Relaxed point defects in Zr5C4 (R-3m)

Each is one defect in a periodic cell, named by the atoms that it adds and removes. Nearby atoms may have rearranged, and its site needn't be the most stable one. Unless it was free, the lattice is the bulk crystal's, which may come from another functional.

Bi in place of one Zr atom (BiC36Zr44, net moment 1.9 μB), relaxed in r2SCAN:
81
Lattice="-5.0222 -8.6987 0 10.0444 0 0 0 3.8661 13.4991" pbc="T T T"
Zr -3.347 -5.8 0.007
Zr 0 -5.802 0.015
Zr 3.347 -5.8 0.007
Zr -1.675 -2.899 0.015
Zr 1.675 -2.899 0.015
Zr 5.022 -2.908 0.021
Zr 0 -0.001 0.005
Zr 3.34 0.005 0.021
Zr 6.704 0.005 0.021
C -3.345 -7.73 1.365
C 0 -7.73 1.367
C 3.345 -7.73 1.365
C -1.671 -4.833 1.368
C 1.671 -4.833 1.368
C 5.022 -4.834 1.364
C 0 -1.938 1.365
C 3.348 -1.932 1.363
C 6.697 -1.932 1.363
Zr 5.022 -6.767 2.639
Zr 0 -3.874 2.646
Zr 3.345 -3.87 2.646
Zr 6.7 -3.87 2.646
Zr 1.671 -0.965 2.641
Zr 5.022 -0.963 2.644
Zr 8.374 -0.965 2.641
Zr -1.669 -6.76 2.651
Zr 1.669 -6.76 2.651
C -3.345 -5.79 4.121
C 0 -5.799 4.149
C 3.345 -5.79 4.121
C -1.682 -2.906 4.121
C 1.682 -2.906 4.121
C 5.022 -2.901 4.102
C 0 0 4.097
C 3.357 -0.002 4.122
C 6.688 -0.002 4.122
Zr 0 -1.955 5.24
Zr 1.69 0.976 5.24
Zr 8.354 0.976 5.24
Zr -1.68 -4.827 5.301
Zr 1.68 -4.827 5.301
Zr 5.022 -4.818 5.266
Zr 3.361 -1.941 5.264
Zr 6.683 -1.941 5.264
Zr 5.022 0.96 5.299
Bi 0 -0.001 7.588
Zr -3.345 -5.844 8.247
Zr 0 -5.798 8.247
Zr 3.345 -5.844 8.247
Zr -1.634 -2.879 8.247
Zr 1.634 -2.879 8.247
Zr 5.022 -2.9 8.204
Zr 3.311 0.025 8.248
Zr 6.734 0.025 8.248
C -1.67 -4.835 9.373
C 1.67 -4.835 9.373
C 5.022 -4.846 9.363
C 3.337 -1.926 9.364
C 6.708 -1.926 9.364
C 5.022 0.971 9.372
C 0 -2.038 9.472
C 1.765 1.019 9.472
C 8.279 1.019 9.472
Zr -3.348 -3.866 10.867
Zr 0 -3.872 10.89
Zr 3.348 -3.866 10.867
Zr -1.662 -0.96 10.868
Zr 1.662 -0.96 10.868
Zr 5.022 -0.967 10.867
Zr 0 1.919 10.868
Zr 3.353 1.936 10.891
Zr 6.691 1.936 10.891
C -1.681 -2.902 12.142
C 1.681 -2.902 12.142
C 5.022 -2.9 12.127
C 0 0 12.115
C 3.354 -0.005 12.142
C 6.69 -0.005 12.142
C 1.672 2.908 12.142
C 5.022 2.9 12.138
C 8.372 2.908 12.142

Bi in place of one C atom (BiC35Zr45, net moment 4.9 μB), relaxed in r2SCAN:
81
Lattice="-5.0222 -8.6987 0 10.0444 0 0 0 3.8661 13.4991" pbc="T T T"
Zr 0.003 0 0.004
C 0.003 -7.727 1.345
C -1.667 -4.832 1.346
C 1.674 -4.832 1.345
C 5.025 -4.825 1.337
C 3.356 -1.934 1.336
C 6.695 -1.934 1.336
C -3.346 -7.731 1.367
C 3.353 -7.731 1.367
C 0.003 -1.929 1.367
Zr -1.663 -6.759 2.615
Zr 1.669 -6.759 2.615
Zr 5.026 -6.661 2.586
Zr 0.003 -3.872 2.616
Zr 3.346 -3.867 2.633
Zr 6.705 -3.867 2.633
Zr 1.766 -1.016 2.587
Zr 5.026 -0.958 2.633
Zr 8.284 -1.016 2.588
C -3.337 -5.762 4.087
C 0.004 -5.797 4.115
C 3.344 -5.762 4.088
C -1.699 -2.922 4.086
C 1.705 -2.922 4.087
C 5.025 -2.898 4.144
C 3.387 -0.01 4.086
C 6.664 -0.01 4.085
Bi 0.004 0.003 4.615
Zr -1.69 -4.819 5.256
Zr 1.697 -4.819 5.254
Zr 5.025 -4.842 5.284
Zr 3.342 -1.926 5.284
Zr 6.708 -1.926 5.284
Zr 5.026 0.947 5.258
Zr 0.001 -2.462 5.513
Zr 2.141 1.234 5.51
Zr 7.91 1.231 5.511
Zr -3.351 -5.784 8.236
Zr 0.003 -5.798 8.189
Zr 3.356 -5.784 8.236
Zr -1.685 -2.899 8.232
Zr 1.691 -2.899 8.232
Zr 5.025 -2.898 8.21
Zr 0.002 -0.001 8.179
Zr 3.36 -0.012 8.234
Zr 6.691 -0.011 8.234
C -1.666 -4.835 9.359
C 1.672 -4.835 9.359
C 5.025 -4.819 9.385
C 0.003 -1.918 9.375
C 3.363 -1.939 9.384
C 6.687 -1.939 9.383
C 1.666 0.962 9.366
C 5.025 0.975 9.359
C 8.385 0.962 9.367
Zr 0.003 -3.86 10.841
Zr -1.663 -0.964 10.84
Zr 1.669 -0.964 10.84
Zr 0.003 1.932 10.849
Zr 3.35 1.934 10.847
Zr 6.701 1.934 10.847
Zr -3.351 -3.863 10.857
Zr 3.357 -3.863 10.856
Zr 5.025 -0.97 10.853
C -1.674 -2.901 12.121
C 1.68 -2.901 12.121
C 5.025 -2.897 12.129
C 0.003 0.007 12.125
C 3.35 0.002 12.121
C 6.701 0.002 12.121
C 1.679 2.9 12.123
C 5.025 2.903 12.116
C 8.372 2.9 12.123
Zr -1.665 -4.824 13.472
Zr 1.672 -4.825 13.472
Zr -3.335 -1.929 13.473
Zr 0.003 -1.93 13.48
Zr 3.341 -1.929 13.473
Zr -1.668 0.96 13.472
Zr 1.674 0.96 13.472
Zr 5.026 0.968 13.481
